Relaxed structures from a DFT study of interstitial H in amorphous In-Ga-Zn oxide (In:Ga:Zn = 1:3:6)

They can include metastable forms and reference structures, such as a clean host or a free molecule. Learned potentials proposed many of the starting structures, and made any amorphous part.

A periodic cell (Ga21In7O84Zn42), relaxed in r2SCAN:
154
Lattice="12.4726 0 0 0 12.4726 0 0 0 12.4726" pbc="T T T"
O 2.688 5.92 0.127
Zn 1.978 2.24 0.171
O 11.999 5.789 0.178
O 7.069 8.73 0.209
Ga 2.47 9.493 0.175
O 5.713 11.572 0.265
Ga 10.104 6.29 0.392
Zn 9.658 11.847 0.515
Ga 8.893 8.979 0.593
O 8.31 0.834 0.664
Zn 12.089 8.836 0.67
O 11.655 10.802 0.733
O 3.462 0.925 0.9
O 11.074 2.482 0.99
O 7.351 3.827 1.22
Zn 6.757 7.184 1.341
O 4.685 3.716 1.45
In 9.062 2.755 1.46
Zn 3.025 4.821 1.603
O 8.795 7.22 1.55
Zn 6.948 12.339 1.638
Zn 12.034 0.915 1.716
O 1.586 3.421 1.707
O 10.024 4.855 1.711
In 12.098 4.366 1.756
O 2.165 10.064 1.887
O 9.215 10.136 1.976
Ga 4.338 2.014 2.13
Zn 2.485 11.941 2.261
Ga 6.157 4.45 2.449
O 10.492 12.458 2.445
O 5.969 1.348 2.54
O 11.899 8.941 2.571
Ga 10.977 10.572 2.556
O 1.014 0.51 2.872
O 6.376 6.187 2.909
O 4.919 8.878 2.873
Zn 9.112 6.007 3.075
O 0.402 6.099 3.1
O 6.959 11.226 3.159
Zn 2.974 9.094 3.263
O 3.619 5.418 3.368
O 3.93 11.668 3.516
O 11.87 3.352 3.633
Ga 5.354 10.504 3.585
O 8.555 1.928 3.711
In 1.248 2.357 3.726
O 3.407 2.159 3.752
Zn 4.869 7.112 3.757
Ga 12.029 7.624 3.771
Zn 8.341 10.027 3.794
Ga 6.726 1.959 4.094
Zn 2.044 6.211 4.142
O 6.014 3.705 4.17
In 9.665 0.126 4.422
O 8.531 4.735 4.382
O 10.533 6.697 4.354
O 10.543 10.616 4.376
Zn 4.059 3.939 4.493
Zn 11.807 5.026 4.714
O 3.067 7.8 4.654
O 7.835 8.507 4.804
Zn 3.964 0.548 4.891
Zn 9.633 3.178 4.873
O 0.313 8.252 5.341
O 5.488 10.284 5.461
O 5.824 1.251 5.568
O 1.158 5.158 5.601
In 7.06 5.42 5.597
Zn 9.423 7.71 5.562
O 5.641 6.99 5.682
Zn 11.798 9.907 5.679
O 8.289 11.54 5.65
O 10.405 1.341 5.883
O 1.21 2.24 5.87
Ga 6.399 8.741 6.038
O 10.79 4.132 6.131
Zn 6.528 11.945 6.224
O 3.737 3.807 6.334
O 3.12 12.207 6.431
Zn 3.779 7.366 6.469
Zn 11.77 2.592 6.621
Ga 1.95 3.822 6.639
Zn 0.758 6.842 6.653
O 10.363 8.965 6.76
O 12.439 11.374 6.792
Zn 1.267 0.399 6.916
Zn 5.354 2.799 6.913
O 8.552 6.473 6.951
Zn 4.005 10.484 6.988
Zn 8.964 10.392 7.083
O 6.583 4.236 7.191
Zn 10.068 5.322 7.44
Zn 10.87 0.161 7.489
O 4.785 8.743 7.481
O 7.46 9.169 7.528
O 2.426 6.75 7.655
O 11.717 6.499 7.833
O 5.466 11.689 7.859
Zn 3.842 0.503 8.128
O 12.203 1.454 8.075
Ga 8.072 7.645 8.33
Ga 11.03 8.127 8.276
Zn 0.556 10.416 8.297
O 1.47 3.938 8.411
O 9.834 11.406 8.432
O 4.789 2.041 8.572
O 2.36 9.827 8.595
O 1.975 0.273 8.898
Zn 6.084 4.93 8.875
O 10.253 4.5 9.137
Zn 2.747 5.384 9.171
Zn 2.088 7.98 9.231
Ga 5.216 8.347 9.23
O 6.609 7.009 9.304
O 9.527 7.958 9.354
O 11.977 9.255 9.431
In 1.123 2.127 9.533
Zn 12.155 4.938 9.49
Ga 6.033 11.58 9.587
O 4.402 4.624 9.816
Zn 2.784 11.213 9.886
O 3.828 7.46 10.004
O 7.449 0.077 10.136
O 1.124 6.24 10.081
Ga 4.373 2.816 10.155
O 5.883 9.805 10.214
Zn 9.218 11.787 10.159
O 7.176 4.289 10.382
O 4.408 12.182 10.365
Ga 9.051 4.255 10.458
Zn 10.357 9.194 10.644
O 12.243 3.233 10.667
O 2.754 2.388 10.889
O 10.738 0.255 11.143
Zn 7.261 6.364 11.093
Zn 7.619 1.53 11.374
O 9.287 2.694 11.419
O 9.062 5.825 11.447
O 5.585 2.097 11.525
Ga 11.147 2.085 11.59
O 9.193 10.399 11.637
O 1.944 10.931 11.58
In 0.066 11.721 11.611
Zn 4.178 6.879 11.828
Ga 1.085 6.452 11.914
Ga 4.674 0.47 12.011
Ga 5.712 9.82 12.119
Zn 6.127 4.034 12.155
O 1.157 8.287 12.192
O 0.45 1.119 12.329
O 10.462 8.134 12.319
O 5.855 6.053 12.372
O 4.16 8.878 12.388
